Relaxed structures from a DFT study of atomic F adsorbed on fluorinated MgO(111), with 13.1 bridging F per nm²

They can include metastable forms and reference structures, such as a clean host or a free molecule. Learned potentials proposed many of the starting structures, and made any amorphous part.

A slab (F25Mg36O24, net moment 1 μB), relaxed in r2SCAN+rVV10 with the first 24 atoms held:
85
Lattice="10.2758 0 0 -5.1379 8.8991 0 0 0 24" pbc="T T F"
F 3.424 0.003 5
F 8.561 0.003 5
F 0.855 1.486 5
F 5.992 1.486 5
F -1.715 2.969 5
F 3.424 2.969 5
F 0.855 4.452 5
F 5.992 4.452 5
F -1.714 5.936 5
F 3.424 5.936 5
F -4.283 7.419 5
F 0.855 7.419 5
Mg -0.002 0.003 5.961
Mg 5.136 0.003 5.961
Mg 2.567 1.486 5.961
Mg 7.705 1.486 5.961
Mg -0.002 2.969 5.961
Mg 5.136 2.969 5.961
Mg -2.571 4.452 5.961
Mg 2.567 4.452 5.961
Mg -0.002 5.936 5.961
Mg 5.136 5.936 5.961
Mg -2.571 7.419 5.961
Mg 2.567 7.419 5.961
O 1.711 0.002 7.177
O 6.849 0.003 7.176
O -0.858 1.486 7.176
O 4.28 1.486 7.176
O 1.711 2.969 7.176
O 6.849 2.97 7.177
O -0.858 4.452 7.177
O 4.279 4.452 7.176
O -3.427 5.936 7.177
O 1.71 5.936 7.177
O -0.858 7.419 7.178
O 4.28 7.419 7.176
Mg 3.424 0.004 8.388
Mg 8.561 0.003 8.388
Mg 0.855 1.486 8.389
Mg 5.992 1.486 8.389
Mg -1.714 2.968 8.388
Mg 3.423 2.969 8.388
Mg 0.855 4.452 8.389
Mg 5.991 4.451 8.387
Mg -1.714 5.935 8.389
Mg 3.422 5.935 8.389
Mg 0.855 7.419 8.389
Mg 5.991 7.42 8.387
O -0.002 0.002 9.599
O 5.136 0.004 9.598
O 2.567 1.485 9.599
O 7.705 1.487 9.599
O -0.002 2.968 9.598
O 5.136 2.97 9.599
O -2.57 4.455 9.603
O 2.567 4.452 9.599
O -0.004 5.936 9.603
O 5.134 5.936 9.597
O -2.57 7.416 9.603
O 2.567 7.419 9.599
Mg 1.711 0.003 10.819
Mg 6.85 0.005 10.817
Mg -0.858 1.485 10.817
Mg 4.28 1.487 10.817
Mg 1.712 2.967 10.817
Mg 6.848 2.97 10.819
Mg -0.852 4.443 10.814
Mg 4.277 4.451 10.816
Mg 1.711 5.936 10.821
Mg 6.833 5.935 10.807
Mg -0.851 7.428 10.813
Mg 4.277 7.42 10.816
F 3.424 0.003 11.774
F 8.562 0.003 11.775
F 0.854 1.485 11.775
F 5.992 1.487 11.775
F -1.714 2.969 11.774
F 3.424 2.969 11.775
F 0.856 4.449 11.771
F 5.991 4.454 11.774
F -1.722 5.936 11.768
F 3.425 5.936 11.774
F 0.856 7.422 11.771
F 5.991 7.417 11.774
F -1.062 5.888 13.832
